Relaxed point defects in NaSiSr4S4 (Ccce)

Each is one defect in a periodic cell, named by the atoms that it adds and removes. Nearby atoms may have rearranged, and its site needn't be the most stable one. Unless it was free, the lattice is the bulk crystal's, which may come from another functional.

One S vacancy (Na16S63Si16Sr64), relaxed in r2SCAN:
159
Lattice="0 -12.0078 0 0 0 12.0814 -29.6665 18.0116 0" pbc="T T T"
Sr -7.266 -7.485 0.047
Sr -10.292 -4.496 0.017
S -7.266 -4.481 0.048
S -22.423 4.5 0.039
Sr -19.375 4.499 0.01
S -16.351 4.505 0.004
Sr -13.319 4.506 0.006
S -10.297 4.51 0.017
Sr -22.366 7.495 0.027
S -19.377 7.504 0.008
Sr -16.343 7.507 0.003
S -13.322 7.508 0.006
S -4.265 -7.436 0.13
Sr -4.252 -4.442 0.126
Sr -25.442 4.392 0.117
Na -1.519 -7.176 0.635
Na -28.02 7.198 0.561
Si -0.892 -3.911 0.696
Si -28.794 15.798 0.665
Si -0.88 -2.191 2.338
Na -1.498 -10.838 2.37
Na -28.147 10.793 2.384
Si -28.791 14.121 2.353
Sr -4.252 -1.57 2.911
S -4.252 1.424 2.9
S -25.401 10.562 2.882
Sr -25.422 13.564 2.905
S -10.299 -4.508 3.038
Sr -16.346 -1.498 3.01
S -13.322 -1.501 3.012
Sr -10.291 -1.505 3.006
S -7.264 -1.523 2.98
Sr -19.375 1.508 3.001
S -16.35 1.504 3.01
Sr -13.319 1.501 3.012
S -10.295 1.496 3.006
Sr -7.261 1.48 2.981
S -19.377 4.512 3.029
Sr -16.347 4.506 3.024
S -13.323 4.503 3.026
Sr -10.292 4.498 3.037
S -22.426 7.526 3.041
Sr -19.376 7.512 3.031
S -16.352 7.508 3.023
Sr -13.32 7.505 3.026
Sr -22.404 10.526 2.97
S -19.375 10.513 2.998
S -22.407 13.53 2.968
Sr -4.256 -7.573 3.141
S -7.267 -7.529 3.068
Sr -7.268 -4.523 3.068
Sr -22.405 4.522 3.058
S -25.397 4.573 3.139
S -4.273 -4.579 3.156
Sr -25.444 7.566 3.186
Na -28.143 16.849 3.599
Si -0.886 -8.17 3.715
Na -1.536 -4.854 3.662
Si -28.795 8.145 3.734
Si -0.894 -9.842 5.4
Na -1.518 -1.164 5.41
Si -28.797 9.857 5.386
Na -28.156 13.182 5.405
S -4.261 -1.425 5.922
Sr -4.25 1.571 5.932
Sr -25.419 10.446 5.92
S -25.406 13.431 5.91
S -16.35 -1.501 6.03
Sr -13.319 -1.498 6.033
S -10.296 -1.493 6.026
Sr -7.264 -1.478 6.001
S -19.375 1.496 6.019
Sr -16.346 1.502 6.03
S -13.322 1.504 6.032
Sr -10.291 1.508 6.026
S -7.264 1.525 6
S -16.351 4.504 6.044
Sr -13.32 4.506 6.046
S -19.376 7.5 6.047
Sr -16.346 7.506 6.043
S -13.323 7.508 6.046
S -22.405 10.482 5.989
Sr -19.375 10.504 6.02
Sr -22.402 13.489 5.991
Sr -7.268 -7.483 6.087
Sr -10.293 -4.495 6.058
S -7.27 -4.478 6.09
S -22.405 4.482 6.078
Sr -19.375 4.498 6.051
S -10.298 4.511 6.058
Sr -22.398 7.484 6.075
S -4.269 -7.426 6.171
Sr -4.261 -4.433 6.163
Sr -25.42 4.428 6.154
S -25.403 7.428 6.169
Na -1.533 -7.165 6.694
Si -0.877 -3.834 6.732
Na -28.156 7.159 6.676
Si -28.779 15.866 6.721
Na -1.519 -10.82 8.449
Si -0.865 -2.138 8.398
Na -28.145 10.846 8.419
Si -28.776 14.178 8.394
S -4.26 1.431 8.945
S -25.401 10.587 8.927
Sr -25.417 13.582 8.935
Sr -4.251 -1.565 8.95
Sr -10.29 -1.505 9.047
S -7.263 -1.521 9.021
Sr -19.374 1.509 9.039
S -10.295 1.496 9.047
Sr -7.264 1.483 9.022
Sr -22.401 10.53 9.011
S -19.374 10.515 9.04
S -22.403 13.534 9.012
S -7.268 -7.525 9.109
S -10.297 -4.507 9.079
Sr -7.266 -4.521 9.109
Sr -16.345 -1.497 9.05
S -13.321 -1.5 9.053
S -16.349 1.505 9.051
Sr -13.318 1.502 9.053
Sr -22.402 4.525 9.097
S -19.374 4.513 9.073
Sr -16.346 4.506 9.064
S -13.323 4.504 9.067
Sr -10.292 4.499 9.078
S -22.404 7.529 9.099
Sr -19.371 7.513 9.065
S -16.349 7.509 9.064
Sr -13.319 7.506 9.066
Sr -25.42 7.579 9.142
Sr -4.257 -7.566 9.184
S -4.265 -4.572 9.192
S -25.393 4.585 9.19
Si -0.864 -8.141 9.748
Na -1.524 -4.826 9.696
Si -28.756 8.174 9.739
Na -28.135 16.873 9.727
Si -0.839 -9.846 11.411
Si -28.755 9.861 11.408
Na -28.154 13.153 11.44
Na -1.519 -1.202 11.464
Sr -25.415 10.468 11.949
Sr -7.262 -1.481 12.042
S -4.258 -1.429 11.963
S -7.262 1.523 12.041
Sr -4.248 1.567 11.971
S -22.404 10.487 12.031
S -25.401 13.428 11.95
Sr -22.398 13.494 12.033
S -16.349 -1.499 12.071
Sr -13.318 -1.497 12.073
S -10.295 -1.493 12.067
S -19.375 1.501 12.06
Sr -16.345 1.503 12.071
S -13.321 1.504 12.073
Sr -10.29 1.508 12.068
Sr -19.37 10.509 12.06
